Relaxed structures: I4/m Ti5Se4(110) on Fm-3m Co(100)

2 cells of Ti5Se4(110) on 8 of Co(100), with [001] along [001]; the film is strained by +2.6% and +0.5% in the plane and −0.8% along its normal. The learned potential PET-MAD placed the film on the substrate, for up to three pairs of terminations. DFT then relaxed up to 6 Å on each side of the interface, with the rest of the substrate held and the rest of the film rigid, and the same atoms of each slab alone.

The interface (56 Co, 16 Se and 20 Ti atoms), relaxed in r2SCAN+rVV10:
92
Lattice="2.4765 2.4765 0 -9.9059 9.9059 0 0 0 38.4" pbc="T T F"
Co 0 0 7.393
Co -2.477 2.477 7.393
Co 0 2.477 7.393
Co -4.953 4.953 7.393
Co -2.477 4.953 7.393
Co -7.429 7.429 7.393
Co -4.953 7.429 7.393
Co -7.429 9.906 7.393
Co -1.238 1.238 9.144
Co 1.238 1.238 9.144
Co -3.715 3.715 9.144
Co -1.238 3.715 9.144
Co -6.191 6.191 9.144
Co -3.715 6.191 9.144
Co -8.668 8.668 9.144
Co -6.191 8.668 9.144
Co 0 0 10.895
Co -2.477 2.477 10.895
Co 0 2.477 10.895
Co -4.953 4.953 10.895
Co -2.477 4.953 10.895
Co -7.429 7.429 10.895
Co -4.953 7.429 10.895
Co -7.429 9.906 10.895
Co -1.238 1.238 12.646
Co 1.238 1.238 12.646
Co -3.715 3.715 12.646
Co -1.238 3.715 12.646
Co -6.191 6.191 12.646
Co -3.715 6.191 12.646
Co -8.668 8.668 12.646
Co -6.191 8.668 12.646
Co -2.482 2.482 14.386
Co -0.013 2.483 14.384
Co -2.474 4.951 14.384
Co -7.435 7.435 14.386
Co -4.96 7.442 14.384
Co -2.475 7.424 14.381
Co -9.9 9.904 14.381
Co -7.428 9.903 14.384
Co 1.219 3.71 16.112
Co -6.186 6.21 16.112
Co -3.722 6.181 16.094
Co -8.657 11.151 16.094
Co -3.702 3.714 16.15
Co -1.25 3.734 16.159
Co -6.21 8.68 16.159
Co -6.191 11.132 16.15
Co 0.004 0.008 17.772
Co 0.016 2.433 17.805
Co -2.472 2.488 17.835
Co -4.91 7.414 17.805
Co -2.485 7.426 17.773
Co -4.965 9.902 17.835
Co -2.507 5.016 17.89
Co -7.493 9.936 17.89
Ti 1.505 2.134 19.921
Ti -4.608 5.927 19.921
Se -1.117 2.385 20.001
Se -4.859 8.548 20.001
Se -2.141 5.829 20.698
Se -8.303 9.573 20.698
Ti -0.44 4.161 21.728
Ti -6.635 7.871 21.729
Ti -0.028 1.277 22.142
Ti -3.751 7.459 22.142
Ti -3.378 4.605 22.59
Ti -7.079 10.809 22.59
Se -1.657 2.897 23.609
Se -5.372 9.088 23.609
Ti 0.892 2.829 24.265
Ti -5.303 6.539 24.266
Se -2.697 6.41 24.365
Se -8.884 10.128 24.365
Ti 0.305 0.938 26.738
Se 0.178 3.533 26.668
Ti -3.409 7.129 26.738
Se -6.013 7.248 26.668
Se -3.325 4.567 27.455
Se -7.039 10.758 27.455
Ti -1.616 2.854 28.437
Ti -5.331 9.045 28.437
Ti 1.238 2.481 28.85
Ti -4.953 6.196 28.85
Ti -2.091 5.811 29.372
Ti -8.282 9.525 29.372
Se -0.393 4.108 30.361
Se -6.584 7.822 30.361
Ti -0.307 1.548 30.783
Ti -4.022 7.739 30.783
Se -3.93 5.171 31.116
Se -7.645 11.362 31.116

The strained slab of I4/m Ti5Se4(110) alone (16 Se and 20 Ti atoms), relaxed in r2SCAN+rVV10:
36
Lattice="2.4765 2.4765 0 -9.9059 9.9059 0 0 0 25.6" pbc="T T F"
Se -1.042 2.286 7.19
Se -4.757 8.477 7.19
Ti 1.524 2.197 7.522
Ti -4.668 5.912 7.522
Se -2.115 5.836 7.951
Se -8.306 9.55 7.951
Ti -0.425 4.146 8.933
Ti -6.617 7.861 8.933
Ti -0.013 1.257 9.448
Ti -3.727 7.448 9.448
Ti -3.33 4.575 9.87
Ti -7.045 10.766 9.87
Se -1.635 2.879 10.843
Se -5.349 9.07 10.843
Ti 0.909 2.812 11.538
Ti -5.282 6.527 11.538
Se -2.67 6.391 11.647
Se -8.861 10.106 11.647
Se 0.177 3.54 13.941
Se -6.014 7.255 13.941
Ti 0.305 0.945 14.011
Ti -3.41 7.136 14.011
Se -3.325 4.573 14.728
Se -7.04 10.765 14.728
Ti -1.616 2.861 15.71
Ti -5.331 9.052 15.71
Ti 1.237 2.487 16.123
Ti -4.954 6.202 16.123
Ti -2.091 5.817 16.645
Ti -8.283 9.532 16.645
Se -0.394 4.114 17.634
Se -6.585 7.829 17.634
Ti -0.308 1.555 18.056
Ti -4.022 7.746 18.056
Se -3.931 5.177 18.389
Se -7.646 11.368 18.389
